Relaxed structures from a DFT study of these cases:
- an O vacancy with added S near the interface of amorphous SiO2 on amorphous InGaZnO4 (model 2)
- an O vacancy near the interface of amorphous SiO2 on amorphous InGaZnO4 (model 2)

They can include metastable forms and reference structures, such as a clean host or a free molecule. Learned potentials proposed many of the starting structures, and made any amorphous part.

A periodic cell (Ga20In20O149SSi35Zn20, charge +2), relaxed in HSE06:
245
Lattice="11 0 0 0 11 0 0 0 26.7144" pbc="T T T"
O 4.79 3.157 -0.003
In 0.051 9.03 0.017
In 8.444 5.779 0.075
O 3.556 9.061 0.074
Zn 9.072 1.152 0.192
O 7.032 1.462 0.186
Zn 10.779 3.511 0.589
O 7.259 3.972 0.586
O 6.728 6.896 0.708
Zn 5.923 0.125 0.875
O 6.849 9.458 0.889
O 9.802 10.538 0.95
Ga 2.59 10.517 1.057
Zn 2.744 7.578 1.2
O 9.812 7.812 1.26
O 4.281 0.009 1.747
Zn 2.405 2.56 1.703
O 4.022 6.264 1.734
O 9.594 2.406 1.769
O 1.52 9.167 1.793
O 1.065 4.08 2.005
O 1.69 0.845 2.126
O 9.128 5.342 2.065
In 8.562 9.209 2.194
Zn 10.791 6.549 2.291
Zn 10.627 0.721 2.38
In 7.967 3.442 2.563
In 5.801 6.649 2.573
O 3.506 3.314 3.047
O 1.545 6.834 2.958
In 2.888 5.257 3.174
O 6.667 2.028 3.345
O 7.522 7.641 3.426
Ga 4.609 10.242 3.409
O 8.987 10.771 3.487
Ga 1.703 8.593 3.607
O 6.825 5.091 3.657
O 3.592 8.744 3.733
In 0.127 3.575 3.763
Ga 8.567 6.005 3.787
O 6.394 10.172 3.764
Zn 4.875 2.378 3.981
Zn 1.977 0.807 4.198
O 0.214 1.614 4.212
Ga 7.436 0.644 4.306
O 9.223 4.075 4.352
O 10.123 6.76 4.392
O 3.918 0.599 4.45
O 4.487 6.244 4.473
O 0.983 9.985 4.615
Zn 10.145 0.082 5.088
O 1.586 4.645 5.06
Zn 6.938 8.673 5.086
Ga 5.824 5.173 5.322
O 8.661 1.335 5.55
Ga 3.76 7.688 5.483
O 4.681 3.637 5.598
O 1.849 7.77 5.575
Ga 2.848 3.61 6.044
In 0.322 6.331 6.024
O 5.07 8.975 5.983
O 8.364 9.55 6.086
O 6.192 0.952 6.197
O 2.417 1.81 6.194
O 6.716 6.779 6.192
In 9.025 3.242 6.305
In 4.366 0.003 6.432
O 7.121 4.295 6.433
Ga 1.151 9.468 6.458
O 0.033 10.96 6.894
O 9.581 5.367 7.033
Zn 6.132 2.719 7.074
Zn 7.888 0.397 7.163
O 3.983 6.696 7.16
Ga 0.931 1.507 7.279
O 10.876 3.002 7.278
O 2.747 9.877 7.266
Ga 7.799 5.846 7.372
Zn 5.593 7.75 7.515
O 10.947 8.341 7.516
Ga 9.159 8.88 7.54
O 2.857 4.065 7.822
O 8.068 2.259 8.029
O 1.077 6.096 8.163
Zn 10.881 4.551 8.416
Ga 2.932 5.851 8.361
O 4.465 0.587 8.512
O 8.381 7.48 8.484
Zn 3.431 2.435 8.75
O 8.453 10.197 8.714
O 5.474 3.129 8.847
O 1.727 1.458 8.951
O 7.038 5.545 9.125
O 5.471 8.776 9.065
In 3.563 9.686 9.15
Ga 0.627 7.756 9.291
Ga 8.638 2.67 9.691
O 2.542 7.734 9.658
O 9.399 4.41 9.896
Ga 5.625 4.643 9.87
Ga 8.67 6.273 9.948
Zn 9.938 10.654 9.911
In 5.53 1.3 10.114
O 10.046 1.574 10.14
O 3.842 5.439 10.06
In 7.196 9.074 10.103
O 0.455 9.492 10.127
Ga 0.788 2.064 10.364
O 10.485 6.765 10.427
O 1.179 3.878 10.598
O 3.971 2.654 10.796
O 7.376 2.031 10.903
O 3.412 10.539 11.015
Ga 2.888 4.193 11.249
Zn 10.787 4.996 11.301
Ga 3.284 7.177 11.301
O 7.874 7.319 11.327
O 6.118 10.57 11.267
O 8.757 9.943 11.425
O 5.961 4.703 11.723
O 5.001 7.719 11.821
In 1.494 10.21 11.802
O 1.166 1.27 11.927
O 2.365 5.856 12.297
In 7.656 0.553 12.363
Zn 5.136 3.112 12.448
O 2.555 8.488 12.524
In 4.524 9.644 12.518
In 6.426 6.474 12.683
In 9.184 8.467 12.794
O 3.252 3.543 13.003
O 6.026 1.694 13.296
S 9.6 5.209 13.281
Zn 1.199 7.348 13.437
O 0.118 9.182 13.417
O 10.282 6.683 13.543
In 1.767 2.078 13.751
O 8.402 10.635 14.031
O 1.888 10.993 14.005
O 7.726 7.559 14.054
O 5.27 10.393 14.232
O 10.87 2.679 14.264
In 3.129 5.189 14.292
O 5.076 6.17 14.375
Si 5.4 0.936 14.607
Si 0.783 10.055 14.684
O 3.937 1.59 14.973
Si 9.936 3.672 15.031
O 1.951 6.654 15.162
O 2.364 3.57 15.385
O 10.622 10.846 15.416
O 8.502 3.003 15.455
Si 9.045 10.538 15.51
Si 7.947 7.668 15.685
O 3.951 8.232 15.668
O 6.347 1.372 15.824
Si 5.046 7.058 15.776
O 1.429 9.075 15.759
O 8.764 9.014 15.994
Si 3.417 2.611 16.144
Si 2.426 7.891 16.14
O 10.503 4.598 16.218
O 8.757 6.448 16.338
O 6.444 7.639 16.267
Si 7.724 1.919 16.449
O 8.591 0.586 16.629
O 4.7 3.438 16.636
O 4.393 5.995 16.805
O 2.597 1.801 17.223
Si 9.733 5.571 17.289
Si 4.893 4.697 17.625
O 2.377 7.708 17.715
O 7.468 2.536 17.899
O 6.432 4.921 17.97
O 10.693 6.467 18.21
O 8.946 4.643 18.333
O 0.516 0.791 18.386
Si 1.831 1.731 18.632
Si 7.54 3.957 18.658
O 3.996 4.43 18.909
O 1.379 3.174 19.199
Si 2.62 7.894 19.302
O 9.852 9.735 19.333
Si 10.789 0.038 19.624
O 2.895 1.026 19.621
O 3.118 9.375 19.674
Si 10.93 6.6 19.832
O 3.739 6.863 19.801
O 1.247 7.5 20.035
O 7.26 3.801 20.215
Si 3.859 5.331 20.26
O 9.864 1.12 20.407
O 0.101 5.111 20.458
Si 2.608 10.684 20.48
Si 1.227 3.952 20.622
O 9.742 7.428 20.556
O 1.008 10.577 20.598
Si 9.299 8.976 20.697
O 2.592 4.724 21.028
O 7.709 9.032 21.025
O 5.199 5.26 21.098
Si 6.481 4.393 21.508
O 0.959 2.813 21.737
Si 9.373 0.588 21.864
O 9.848 9.991 21.892
O 3.268 10.868 21.916
O 7.759 0.524 21.959
O 5.926 3.121 22.32
O 7.421 5.396 22.299
O 5.625 9.889 22.29
Si 7.218 10.002 22.258
O 10.037 1.526 22.989
Si 4.409 10.651 23.017
Si 0.477 2.256 23.172
O 9.697 5.006 23.407
O 8.835 7.4 23.363
Si 8.326 5.865 23.538
O 4.989 1.027 23.628
Si 5.375 2.582 23.711
O 7.822 9.705 23.739
O 1.407 1.211 24.01
O 4.009 3.336 24.215
O 0.537 3.481 24.205
O 3.795 9.799 24.229
O 1.015 5.993 24.285
Si 8.887 8.656 24.378
Si 10.847 4.893 24.5
O 6.526 2.869 24.819
O 3.316 7.266 24.817
O 10.321 9.171 24.824
O 7.621 5.62 24.936
Si 4.03 8.636 25.31
Si 2.123 6.343 25.402
O 5.628 8.391 25.417
Si 1.241 1.264 25.633
Si 3.508 3.501 25.734
O 8.2 8.156 25.79
O 2.794 4.928 25.952
O 10.291 4.913 26.043
O 10.832 1.837 26.177
O 1.558 10.804 26.241
O 2.424 2.338 26.253
Si 6.405 2.919 26.428
Si 6.769 8.241 26.518
O 1.373 7.144 26.589

A periodic cell (Ga20In20O149SSi35Zn20, charge +2), relaxed in HSE06:
245
Lattice="11 0 0 0 11 0 0 0 26.7144" pbc="T T T"
O 4.776 3.161 0.005
In 0.029 9.045 0.024
In 8.429 5.77 0.078
O 3.542 9.056 0.083
Zn 9.061 1.167 0.204
O 7.021 1.466 0.208
Zn 10.779 3.52 0.585
O 7.247 3.972 0.598
O 6.723 6.893 0.721
Zn 5.912 0.119 0.872
O 6.834 9.454 0.897
O 9.786 10.556 0.969
Ga 2.58 10.516 1.06
Zn 2.719 7.575 1.195
O 9.8 7.841 1.28
O 4.272 0.009 1.749
Zn 2.405 2.564 1.701
O 4.006 6.274 1.736
O 9.597 2.424 1.784
O 1.509 9.169 1.798
O 1.069 4.089 1.997
O 1.686 0.849 2.129
O 9.127 5.355 2.068
In 8.544 9.232 2.214
Zn 10.776 6.572 2.297
Zn 10.623 0.731 2.388
In 7.959 3.447 2.575
In 5.784 6.662 2.578
O 1.528 6.84 2.972
O 3.495 3.32 3.053
In 2.876 5.264 3.173
O 6.669 2.041 3.379
O 7.505 7.654 3.434
Ga 4.606 10.248 3.411
O 8.975 10.785 3.517
O 6.813 5.099 3.646
Ga 1.695 8.602 3.61
In 0.114 3.587 3.744
O 3.583 8.755 3.749
Ga 8.553 6.019 3.785
O 6.389 10.183 3.773
Zn 4.87 2.394 3.984
Zn 1.98 0.822 4.198
O 0.221 1.633 4.214
Ga 7.421 0.656 4.359
O 9.221 4.089 4.356
O 10.099 6.784 4.406
O 3.92 0.612 4.451
O 4.47 6.25 4.476
O 0.984 9.998 4.617
Zn 10.157 0.106 5.09
O 1.567 4.659 5.065
Zn 6.933 8.686 5.096
Ga 5.812 5.166 5.309
Ga 3.753 7.699 5.491
O 8.678 1.341 5.585
O 4.668 3.647 5.603
O 1.834 7.777 5.591
Ga 2.838 3.63 6.047
In 0.314 6.335 6.02
O 5.071 8.98 5.995
O 8.335 9.562 6.13
O 6.224 0.952 6.197
O 2.428 1.827 6.207
O 6.699 6.765 6.172
In 9.047 3.248 6.312
In 4.382 0.018 6.424
O 7.127 4.276 6.399
Ga 1.155 9.491 6.459
O 0.045 10.985 6.892
O 9.593 5.365 7.033
Zn 6.161 2.713 7.099
Zn 7.92 0.415 7.211
O 3.971 6.721 7.171
Ga 0.944 1.522 7.293
O 10.889 3.016 7.296
Ga 7.792 5.827 7.33
O 2.752 9.898 7.258
Zn 5.607 7.743 7.514
O 10.957 8.39 7.552
Ga 9.16 8.885 7.563
O 2.82 4.1 7.822
O 8.099 2.298 8.065
O 1.054 6.147 8.236
Zn 10.914 4.559 8.424
Ga 2.912 5.88 8.367
O 8.375 7.446 8.443
O 4.484 0.591 8.492
Zn 3.436 2.461 8.741
O 5.435 3.106 8.839
O 8.496 10.191 8.767
O 1.714 1.522 8.976
O 7.028 5.469 9.072
O 5.51 8.76 9.074
In 3.616 9.687 9.12
Ga 0.662 7.863 9.308
Ga 8.624 2.712 9.748
O 2.579 7.789 9.652
O 9.453 4.479 9.939
Ga 5.604 4.61 9.87
Ga 8.633 6.223 9.88
Zn 9.943 10.676 10.01
O 3.823 5.469 10.066
In 7.231 9.055 10.135
In 5.456 1.256 10.182
O 10.03 1.616 10.228
O 0.547 9.608 10.153
Ga 0.762 2.167 10.369
O 10.436 7.016 10.502
O 1.162 3.983 10.606
O 3.954 2.689 10.801
O 7.342 2.014 10.903
O 3.597 10.635 10.972
O 7.823 7.217 11.237
Ga 2.886 4.208 11.271
Zn 10.899 5.232 11.308
Ga 3.386 7.168 11.255
O 6.208 10.545 11.28
O 8.828 9.845 11.51
O 5.889 4.673 11.71
In 1.671 10.356 11.736
O 5.091 7.664 11.835
O 1.295 1.395 11.894
O 2.357 5.941 12.303
In 7.712 0.557 12.371
O 2.679 8.589 12.426
Zn 5.101 3.094 12.495
In 9.405 8.055 12.456
In 4.645 9.606 12.494
In 6.5 6.37 12.742
O 10.053 5.878 12.945
O 3.207 3.575 13.021
O 5.976 1.666 13.326
S 8.845 4.783 13.365
Zn 1.477 7.413 13.415
O 0.087 8.8 13.544
In 1.67 2.06 13.81
O 7.897 7.576 13.943
O 1.698 10.896 13.87
O 10.785 2.705 14.235
O 8.209 10.979 14.195
O 5.227 10.343 14.259
In 3.103 5.143 14.361
O 5.032 6.136 14.354
Si 5.381 0.882 14.634
Si 0.686 9.914 14.65
O 3.883 1.528 14.966
Si 9.742 3.593 15.013
O 1.946 6.663 15.175
O 10.552 10.788 15.318
O 2.309 3.5 15.405
Si 8.968 10.584 15.532
O 8.393 2.868 15.559
Si 7.996 7.678 15.582
Si 5.043 7.039 15.741
O 3.949 8.218 15.675
O 1.463 9.114 15.792
O 6.25 1.269 15.93
O 8.715 9.049 15.955
Si 3.396 2.554 16.145
O 10.403 4.553 16.139
O 6.47 7.611 16.108
Si 2.429 7.902 16.167
O 8.784 6.496 16.323
Si 7.638 1.804 16.561
O 4.66 3.438 16.588
O 8.581 0.526 16.778
O 4.401 5.992 16.797
Si 9.701 5.534 17.241
O 2.612 1.747 17.25
Si 4.867 4.676 17.608
O 2.371 7.691 17.733
O 7.367 2.469 17.992
O 6.397 4.884 17.984
O 10.686 6.386 18.189
O 8.902 4.598 18.273
O 0.51 0.736 18.383
Si 1.816 1.684 18.642
Si 7.512 3.923 18.669
O 3.945 4.411 18.876
O 1.348 3.128 19.192
Si 2.591 7.862 19.326
O 9.834 9.69 19.331
O 2.872 0.993 19.648
Si 10.769 10.994 19.619
O 3.091 9.338 19.711
Si 10.896 6.548 19.81
O 3.708 6.829 19.819
O 1.207 7.457 20.028
O 7.293 3.828 20.243
Si 3.827 5.288 20.246
O 9.845 1.08 20.399
O 0.069 5.066 20.456
O 9.703 7.379 20.529
Si 2.579 10.652 20.506
Si 1.196 3.909 20.613
O 0.98 10.541 20.611
Si 9.271 8.931 20.689
O 2.564 4.676 21.016
O 7.681 8.993 21.025
O 5.17 5.208 21.075
Si 6.474 4.396 21.516
O 0.932 2.773 21.731
O 7.739 0.493 21.944
Si 9.354 0.549 21.854
O 9.818 9.947 21.887
O 3.236 10.847 21.943
Si 7.195 9.974 22.25
O 5.945 3.116 22.335
O 7.367 5.435 22.317
O 5.6 9.873 22.286
O 10.016 1.484 22.984
Si 4.396 10.643 23.024
Si 0.448 2.229 23.167
O 9.659 4.995 23.404
O 8.84 7.397 23.378
Si 8.3 5.873 23.545
O 4.984 1.022 23.623
Si 5.374 2.575 23.716
O 7.791 9.689 23.738
O 1.387 1.2 24.017
O 4.008 3.331 24.217
O 0.498 3.465 24.189
O 0.991 5.979 24.282
O 3.794 9.802 24.25
Si 8.872 8.661 24.383
Si 10.818 4.881 24.488
O 6.517 2.858 24.834
O 3.289 7.267 24.821
O 10.298 9.197 24.833
O 7.598 5.627 24.945
Si 4.017 8.628 25.319
Si 2.096 6.338 25.4
O 5.613 8.371 25.43
Si 1.227 1.262 25.637
Si 3.497 3.5 25.732
O 8.191 8.158 25.798
O 2.776 4.924 25.946
O 10.27 4.905 26.036
O 10.822 1.841 26.187
O 1.541 10.803 26.25
O 2.414 2.336 26.25
Si 6.391 2.919 26.441
Si 6.76 8.235 26.526
O 1.346 7.138 26.589

A periodic cell (Ga20In20O149SSi35Zn20, charge +1, net moment 1 μB), relaxed in HSE06:
245
Lattice="11 0 0 0 11 0 0 0 26.7144" pbc="T T T"
In 0.022 9.031 0.036
In 8.434 5.783 0.107
O 3.529 9.057 0.085
Zn 9.049 1.149 0.205
O 7.006 1.462 0.189
Zn 10.753 3.506 0.6
O 7.237 3.971 0.597
O 6.72 6.906 0.723
Zn 5.905 0.139 0.915
O 6.822 9.466 0.902
O 9.775 10.536 0.97
Ga 2.564 10.513 1.073
Zn 2.709 7.572 1.208
O 9.774 7.81 1.269
Zn 2.377 2.549 1.713
O 3.997 6.26 1.719
O 4.255 0.007 1.764
O 9.559 2.4 1.767
O 1.487 9.164 1.8
O 1.041 4.066 2.01
O 1.666 0.837 2.14
O 9.117 5.332 2.079
In 8.528 9.214 2.22
Zn 10.755 6.562 2.322
Zn 10.597 0.721 2.402
In 7.936 3.425 2.58
In 5.769 6.648 2.576
O 1.523 6.832 2.948
O 3.51 3.316 3.012
In 2.865 5.249 3.169
O 6.641 2.006 3.359
O 7.499 7.632 3.432
Ga 4.585 10.237 3.427
O 8.957 10.773 3.513
O 6.792 5.077 3.635
Ga 1.68 8.587 3.623
O 3.57 8.736 3.727
In 0.1 3.587 3.776
Ga 8.535 5.989 3.8
O 6.373 10.163 3.764
Zn 4.844 2.367 3.983
Zn 1.948 0.811 4.234
O 0.183 1.621 4.203
Ga 7.396 0.636 4.367
O 9.191 4.069 4.359
O 10.098 6.746 4.4
O 3.896 0.592 4.472
O 4.449 6.234 4.452
O 0.957 9.99 4.618
O 1.567 4.641 5.046
Zn 10.123 0.097 5.107
Zn 6.914 8.667 5.097
Ga 5.778 5.146 5.3
Ga 3.738 7.677 5.486
O 8.648 1.341 5.58
O 4.638 3.623 5.582
O 1.824 7.77 5.56
Ga 2.812 3.599 6.05
In 0.295 6.33 6.047
O 5.047 8.968 5.98
O 6.661 6.749 6.133
O 8.327 9.564 6.102
O 6.193 0.925 6.2
O 2.369 1.802 6.196
In 9.024 3.243 6.335
O 7.091 4.258 6.386
Ga 1.122 9.485 6.463
In 4.354 10.988 6.456
O 0.021 10.985 6.903
O 9.55 5.356 7.036
Zn 6.141 2.692 7.095
O 3.973 6.689 7.141
Zn 7.899 0.398 7.217
Ga 0.904 1.53 7.328
O 10.877 3.042 7.291
Ga 7.749 5.821 7.311
O 2.72 9.863 7.274
Zn 5.587 7.738 7.517
O 10.914 8.353 7.493
Ga 9.111 8.862 7.554
O 2.833 4.063 7.814
O 8.069 2.265 8.056
O 1.07 6.105 8.134
Ga 2.921 5.85 8.351
O 8.266 7.444 8.381
O 4.427 0.571 8.518
Zn 10.863 4.571 8.487
Zn 3.406 2.446 8.778
O 5.436 3.074 8.839
O 8.445 10.159 8.763
O 1.676 1.536 9.004
O 6.995 5.456 9.05
O 5.456 8.78 9.056
In 3.54 9.675 9.169
Ga 0.631 7.796 9.261
Ga 8.61 2.675 9.743
O 2.549 7.729 9.653
Ga 8.617 6.212 9.831
O 9.396 4.412 9.928
Ga 5.582 4.596 9.859
O 3.832 5.434 10.01
Zn 9.91 10.627 9.998
O 0.484 9.514 10.142
In 5.47 1.26 10.158
O 10.01 1.561 10.179
In 7.156 9.03 10.167
O 10.377 6.854 10.251
Ga 0.728 2.129 10.437
O 1.093 3.953 10.719
O 3.938 2.672 10.797
O 7.335 1.987 10.909
O 3.453 10.562 11.029
O 7.837 7.211 11.217
Ga 2.862 4.198 11.288
Ga 3.389 7.161 11.275
O 6.128 10.555 11.295
Zn 10.739 5.192 11.475
O 8.76 9.831 11.503
O 5.879 4.668 11.702
O 5.101 7.709 11.816
In 1.529 10.226 11.835
O 1.16 1.274 11.951
O 2.565 5.839 12.301
In 7.67 0.525 12.393
Zn 5.107 3.076 12.491
In 9.441 8.108 12.476
O 2.624 8.482 12.492
In 4.547 9.613 12.546
In 6.51 6.378 12.706
O 10.631 6.474 12.924
O 3.215 3.482 13.035
S 8.834 4.587 13.267
O 6.037 1.706 13.371
Zn 1.274 7.336 13.407
O 0.151 9.197 13.407
In 1.724 2.071 13.802
O 7.925 7.507 13.925
O 1.915 10.986 14.026
O 8.332 0.024 14.195
O 5.283 10.378 14.247
O 10.846 2.676 14.29
In 3.158 5.16 14.299
O 5.091 6.166 14.367
Si 5.426 0.909 14.666
Si 0.782 10.055 14.684
O 3.959 1.579 15.013
Si 9.764 3.563 15.001
O 1.988 6.645 15.157
O 2.367 3.569 15.427
O 10.656 10.9 15.42
Si 9.075 10.593 15.53
Si 8.03 7.692 15.551
O 3.957 8.253 15.636
O 8.478 2.811 15.652
Si 5.094 7.115 15.723
O 8.884 9.012 15.836
O 1.419 9.067 15.77
O 6.301 1.251 15.97
O 10.378 4.611 16.078
O 6.495 7.784 16.052
Si 2.441 7.894 16.118
Si 3.454 2.626 16.153
O 8.691 6.487 16.381
Si 7.692 1.748 16.616
O 4.729 3.512 16.578
O 8.587 0.431 16.821
O 4.55 6.096 16.851
Si 9.682 5.531 17.226
O 2.686 1.822 17.279
Si 4.934 4.734 17.611
O 2.417 7.689 17.696
O 7.416 2.414 18.053
O 6.453 4.855 18.058
O 10.668 6.395 18.17
O 8.957 4.545 18.273
O 0.557 0.776 18.377
Si 1.859 1.731 18.644
Si 7.57 3.878 18.704
O 3.945 4.479 18.837
O 1.369 3.163 19.204
Si 2.611 7.889 19.283
O 9.861 9.723 19.314
Si 10.8 0.027 19.599
O 2.897 1.032 19.669
O 3.099 9.375 19.661
Si 10.909 6.577 19.78
O 3.718 6.878 19.846
O 1.214 7.499 19.974
Si 3.852 5.327 20.223
O 7.373 3.808 20.289
O 9.869 1.109 20.381
O 0.105 5.111 20.458
O 9.723 7.409 20.514
Si 2.598 10.672 20.488
Si 1.227 3.948 20.619
O 0.998 10.567 20.601
Si 9.294 8.961 20.667
O 2.606 4.701 21.017
O 5.219 5.22 21.012
O 7.703 9.021 21.007
Si 6.495 4.397 21.512
O 0.955 2.818 21.743
Si 9.372 0.575 21.833
O 7.756 0.517 21.925
O 9.836 9.974 21.871
O 3.251 10.829 21.932
Si 7.218 9.997 22.236
O 5.917 3.134 22.326
O 5.623 9.886 22.284
O 7.352 5.439 22.35
O 10.029 1.51 22.966
Si 4.408 10.643 23.019
Si 0.461 2.25 23.167
O 9.654 5.001 23.419
O 8.832 7.407 23.383
O 4.983 1.03 23.613
Si 8.297 5.883 23.565
Si 5.361 2.586 23.711
O 7.817 9.716 23.722
O 1.388 1.21 24.015
O 3.991 3.33 24.216
O 0.497 3.473 24.203
O 3.803 9.805 24.246
O 0.984 5.986 24.285
Si 8.874 8.674 24.385
Si 10.814 4.886 24.503
O 6.508 2.875 24.823
O 3.283 7.274 24.815
O 10.307 9.19 24.835
O 7.606 5.648 24.972
Si 4.01 8.634 25.323
Si 2.093 6.344 25.4
O 5.604 8.374 25.433
Si 1.22 1.263 25.638
Si 3.486 3.501 25.735
O 8.179 8.193 25.796
O 2.772 4.93 25.942
O 10.27 4.906 26.05
O 10.809 1.833 26.181
O 1.54 10.806 26.249
O 2.401 2.341 26.252
Si 6.385 2.923 26.434
Si 6.752 8.249 26.53
O 1.343 7.144 26.586
O 4.77 3.161 26.711

A periodic cell (Ga20In20O149SSi35Zn20, charge +1, net moment 1 μB), relaxed in HSE06:
245
Lattice="11 0 0 0 11 0 0 0 26.7144" pbc="T T T"
O 4.767 3.162 0.002
In 0.027 9.028 0.038
In 8.441 5.79 0.116
O 3.534 9.055 0.081
Zn 9.049 1.148 0.205
O 7.006 1.465 0.194
Zn 10.755 3.505 0.598
O 7.235 3.975 0.597
O 6.719 6.908 0.727
Zn 5.906 0.144 0.925
O 6.817 9.469 0.903
O 9.777 10.534 0.966
Ga 2.568 10.511 1.07
Zn 2.714 7.566 1.2
O 9.775 7.805 1.269
Zn 2.376 2.545 1.719
O 3.996 6.251 1.715
O 4.254 0.006 1.769
O 9.558 2.404 1.766
O 1.492 9.159 1.791
O 1.039 4.062 2.013
O 1.666 0.832 2.138
O 9.116 5.333 2.085
In 8.526 9.213 2.214
Zn 10.752 6.562 2.333
Zn 10.6 0.721 2.396
In 7.933 3.428 2.579
In 5.765 6.645 2.58
O 1.523 6.829 2.944
O 3.501 3.308 3.028
In 2.861 5.245 3.164
O 6.636 2.007 3.351
O 7.498 7.635 3.426
Ga 4.584 10.24 3.436
O 8.948 10.781 3.498
O 6.79 5.076 3.643
Ga 1.69 8.582 3.612
O 3.58 8.728 3.716
In 0.09 3.582 3.777
Ga 8.53 5.994 3.805
O 6.371 10.172 3.775
Zn 4.847 2.366 4
Zn 1.947 0.812 4.231
O 0.173 1.615 4.197
Ga 7.396 0.646 4.362
O 9.183 4.074 4.365
O 4.45 6.229 4.447
O 10.093 6.747 4.409
O 3.898 0.591 4.484
O 0.966 9.986 4.597
O 1.555 4.646 5.041
Zn 10.102 0.083 5.088
Zn 6.912 8.668 5.095
Ga 5.772 5.136 5.309
Ga 3.743 7.675 5.479
O 8.639 1.349 5.58
O 4.631 3.621 5.584
O 1.831 7.767 5.556
Ga 2.803 3.594 6.022
O 5.045 8.97 5.979
In 0.296 6.328 6.055
O 6.667 6.758 6.117
O 8.329 9.576 6.082
O 6.187 0.96 6.225
O 2.337 1.805 6.173
In 9.005 3.256 6.337
O 7.07 4.261 6.421
Ga 1.135 9.484 6.437
In 4.368 10.999 6.473
O 10.989 10.956 6.867
O 9.554 5.361 7.061
O 3.982 6.672 7.128
Zn 7.883 0.414 7.215
Zn 6.148 2.694 7.211
Ga 0.855 1.512 7.284
O 10.866 3.049 7.274
Ga 7.757 5.847 7.299
O 2.72 9.883 7.264
Zn 5.581 7.736 7.513
O 10.925 8.348 7.468
Ga 9.131 8.891 7.531
O 2.859 4.044 7.791
O 8.073 2.28 8.074
O 1.086 6.099 8.144
Ga 2.939 5.823 8.338
O 8.282 7.483 8.368
O 4.443 0.616 8.541
Zn 10.892 4.544 8.509
Zn 3.33 2.388 8.707
O 8.454 10.188 8.74
O 1.609 1.432 8.949
O 5.538 3.069 9.002
O 6.984 5.528 9.026
O 5.444 8.802 9.037
Ga 0.643 7.825 9.226
In 3.543 9.733 9.164
O 2.546 7.784 9.629
Ga 8.608 2.699 9.754
Ga 8.608 6.248 9.821
Ga 5.599 4.666 9.871
O 9.364 4.454 9.988
O 3.862 5.47 10.003
Zn 9.914 10.671 9.972
O 10.009 1.591 10.128
In 7.148 9.086 10.113
O 0.459 9.527 10.12
O 10.377 6.915 10.243
In 5.28 1.363 10.367
Ga 0.754 2.117 10.395
O 3.638 2.601 10.639
O 1.086 3.969 10.572
O 3.426 10.614 11.036
O 7.399 2.074 11.062
Ga 3.355 7.184 11.237
O 7.822 7.258 11.199
Ga 2.872 4.146 11.276
O 6.103 10.611 11.269
Zn 10.893 5.283 11.352
O 8.759 9.827 11.48
O 5.989 4.763 11.697
O 5.051 7.792 11.78
In 1.484 10.223 11.816
O 1.029 1.237 11.933
O 2.531 5.858 12.236
In 9.455 8.074 12.435
In 7.657 0.377 12.454
Zn 6.921 3.32 12.545
O 2.584 8.497 12.476
In 4.473 9.657 12.56
In 6.44 6.542 12.688
O 10.589 6.372 12.886
O 2.985 3.468 12.989
O 6.192 1.767 13.4
Zn 1.255 7.271 13.381
O 0.121 9.14 13.418
S 8.528 4.59 13.674
In 1.687 2.059 13.753
O 7.932 7.552 13.914
O 1.876 10.971 14.004
O 10.8 2.701 14.228
In 3.157 5.081 14.235
O 5.354 10.451 14.167
O 5.079 6.16 14.337
O 8.345 10.92 14.258
Si 5.481 0.977 14.642
Si 0.769 10.017 14.679
O 3.996 1.586 14.975
Si 9.788 3.479 15.123
O 2.022 6.611 15.11
O 2.372 3.554 15.458
O 10.658 10.851 15.461
Si 8.049 7.64 15.552
O 3.978 8.232 15.636
Si 9.085 10.507 15.597
Si 5.098 7.075 15.715
O 1.442 9.031 15.743
O 8.545 2.697 15.79
O 8.925 8.925 15.911
O 6.313 1.229 16.001
O 6.511 7.724 16.044
Si 3.462 2.595 16.136
Si 2.456 7.853 16.089
O 10.429 4.535 16.162
O 8.7 6.395 16.342
O 4.745 3.459 16.59
Si 7.69 1.651 16.714
O 4.568 6.049 16.836
O 8.566 0.319 16.897
O 2.7 1.765 17.256
Si 9.681 5.488 17.256
Si 4.941 4.689 17.607
O 2.414 7.64 17.668
O 7.417 2.341 18.138
O 6.462 4.795 18.059
O 10.634 6.392 18.187
O 8.953 4.498 18.296
O 0.565 0.753 18.371
Si 1.876 1.703 18.625
Si 7.569 3.832 18.738
O 3.954 4.454 18.837
O 1.389 3.137 19.19
Si 2.614 7.864 19.252
O 9.871 9.701 19.323
Si 10.811 0.007 19.597
O 3.098 9.354 19.622
O 2.909 1.009 19.657
Si 10.913 6.561 19.792
O 3.724 6.862 19.821
O 1.223 7.478 19.958
Si 3.858 5.314 20.213
O 7.381 3.803 20.322
O 9.883 1.093 20.375
O 0.115 5.086 20.447
O 9.742 7.395 20.547
Si 2.609 10.645 20.47
Si 1.241 3.925 20.605
O 1.01 10.544 20.595
Si 9.308 8.948 20.682
O 2.612 4.689 21.007
O 5.222 5.222 21.009
O 7.717 9.008 21.018
Si 6.489 4.401 21.529
O 0.969 2.8 21.734
Si 9.382 0.568 21.83
O 7.766 0.51 21.918
O 9.849 9.969 21.879
O 3.265 10.794 21.913
Si 7.229 9.992 22.24
O 5.903 3.137 22.335
O 5.636 9.876 22.288
O 7.338 5.447 22.369
O 10.035 1.508 22.96
Si 4.413 10.63 23.012
Si 0.468 2.246 23.161
O 9.649 5.002 23.42
O 8.83 7.409 23.392
O 4.974 1.024 23.602
Si 8.295 5.885 23.576
Si 5.351 2.579 23.716
O 7.827 9.723 23.729
O 1.393 1.209 24.016
O 3.982 3.321 24.222
O 0.498 3.473 24.192
O 3.805 9.797 24.24
O 0.984 5.984 24.281
Si 8.878 8.676 24.392
Si 10.813 4.884 24.5
O 6.499 2.867 24.827
O 3.285 7.269 24.812
O 10.314 9.186 24.839
O 7.609 5.649 24.984
Si 4.013 8.629 25.319
Si 2.092 6.342 25.396
O 5.608 8.369 25.429
Si 1.22 1.261 25.638
Si 3.482 3.5 25.741
O 8.181 8.199 25.803
O 2.768 4.928 25.943
O 10.272 4.904 26.047
O 10.809 1.831 26.178
O 1.544 10.805 26.248
O 2.397 2.34 26.259
Si 6.383 2.924 26.438
Si 6.75 8.25 26.533
O 1.344 7.143 26.581
